Relaxed structures from a DFT study of these cases:
- a full inhibitor layer of butylamine (bound by BuNH2 → C4H11N*) on amorphous Si3N4 with 4.3 NH2 and 4.3 NH per nm²
- an inhibitor layer of butylamine (bound by BuNH2 → C4H11N*) on amorphous Si3N4 with 4.3 NH2 and 4.3 NH per nm²

They can include metastable forms and reference structures, such as a clean host or a free molecule. Learned potentials proposed many of the starting structures, and made any amorphous part.

A slab (C4H39N47Si31), relaxed in r2SCAN+rVV10 with the first 39 atoms held:
121
Lattice="10.7284 0 0 0.5929 10.8538 0 0 0 30" pbc="T T F"
H 2.188 4.547 6
H 5.754 2.33 6.18
H 10.494 4.261 6.169
H 3.997 7.335 6.398
H 6.981 8.052 6.417
H 3.483 2.948 6.589
H 6.258 10.457 6.727
H 5.228 4.859 6.786
Si 1.007 4.577 6.898
H 1.956 8.568 7.009
H 10.335 1.802 7.178
N 3.734 6.919 7.282
Si 5.192 1.868 7.478
N 3.711 2.662 7.536
N 8.811 6.255 7.483
H 2.967 10.382 7.474
N 5.474 0.144 7.553
H 8.732 0.884 7.606
H 11.187 8.916 7.608
N 0.959 6.191 7.706
Si 7.428 7.49 7.714
N 8.138 0.096 7.828
Si 4.791 5.75 7.882
Si 2.231 7.385 7.867
N 10.335 8.554 8.019
N 1.193 3.546 8.275
Si 10.277 6.88 8.401
N 3.258 10.443 8.433
Si 10.619 2.415 8.501
N 6.178 6.616 8.522
Si 6.697 0.455 8.707
N 6.376 2.136 8.839
Si 2.889 3.427 8.774
Si 9.291 9.658 8.783
Si 8.696 4.95 8.914
N 7.897 8.588 8.904
N 9.094 3.269 8.985
N 3.942 4.813 9.137
N 2.371 7.853 9.543
Si 2.196 0.779 9.609
N 0.478 1.083 9.579
Si 3.499 9.245 9.621
Si 7.544 2.993 9.771
N 9.811 5.951 9.782
N 7.28 4.708 9.928
N 3.05 2.23 10.012
N 5.025 8.67 10.029
Si 6.713 8.969 10.104
Si 6.473 6.224 10.229
N 7.018 10.668 10.29
N 9.584 10.431 10.399
Si 3.95 5.052 10.85
N 3.271 10.514 10.813
Si 10.518 0.106 10.96
Si 1.945 7.039 11.125
N 8.077 2.142 11.191
N 5.054 6.249 11.232
N 7.066 7.644 11.181
Si 7.728 0.404 11.259
N 2.325 5.304 11.295
Si 10.021 5.676 11.447
Si 4.733 7.903 11.616
Si 3.621 2.379 11.661
N 4.573 3.743 11.722
N 10.561 4.035 11.763
N 11.098 6.958 11.834
N 0.855 9.539 11.786
H 5.563 3.71 11.908
N 3.056 7.957 12.142
Si 9.523 2.672 12.155
N 10.512 1.246 12.294
Si 4.166 10.573 12.266
N 4.537 1.11 12.387
Si 1.465 4.216 12.399
N 8.628 5.829 12.416
N 2.195 2.631 12.612
H 6.156 9.473 12.617
Si 7.904 7.36 12.698
Si 10.558 8.409 12.686
N 5.173 9.224 12.676
N 7.261 0.228 12.921
Si 2.085 9.219 12.945
H 8.424 5.063 13.045
N 8.969 8.578 13.058
Si 1.247 1.328 13.267
H 8.203 10.147 13.274
Si 5.883 1.072 13.447
N 2.853 10.713 13.399
N 8.892 3.06 13.739
H 5.998 6.579 13.932
N 1.534 4.912 13.973
N 6.781 7.214 14.027
N 0.953 8.595 14.047
H 6.957 3.064 14.124
H 5.291 3.217 14.109
H 1.174 5.851 14.064
H 8.645 2.196 14.213
N 6.067 2.573 14.203
H 9.621 3.486 14.304
H 5.894 9.822 14.533
H 1.219 4.322 14.731
H 1.116 7.909 14.766
N 0.742 1.8 14.857
H 7.251 7.019 14.902
N 5.871 10.8 14.863
H 4.273 0.125 14.971
H 10.771 1.174 15.242
H 1.503 1.851 15.524
H 8.172 9.656 15.496
H 7.967 0.503 15.58
C 8.026 10.557 16.103
C 5.959 0.052 16.189
H 5.82 1.073 16.545
H 10.43 9.434 16.683
H 6.04 10.221 16.871
H 10.03 0.272 17.126
C 10.146 10.187 17.421
C 8.634 10.351 17.485
H 8.181 9.464 17.943
H 7.785 0.342 18.135
H 10.561 9.901 18.389
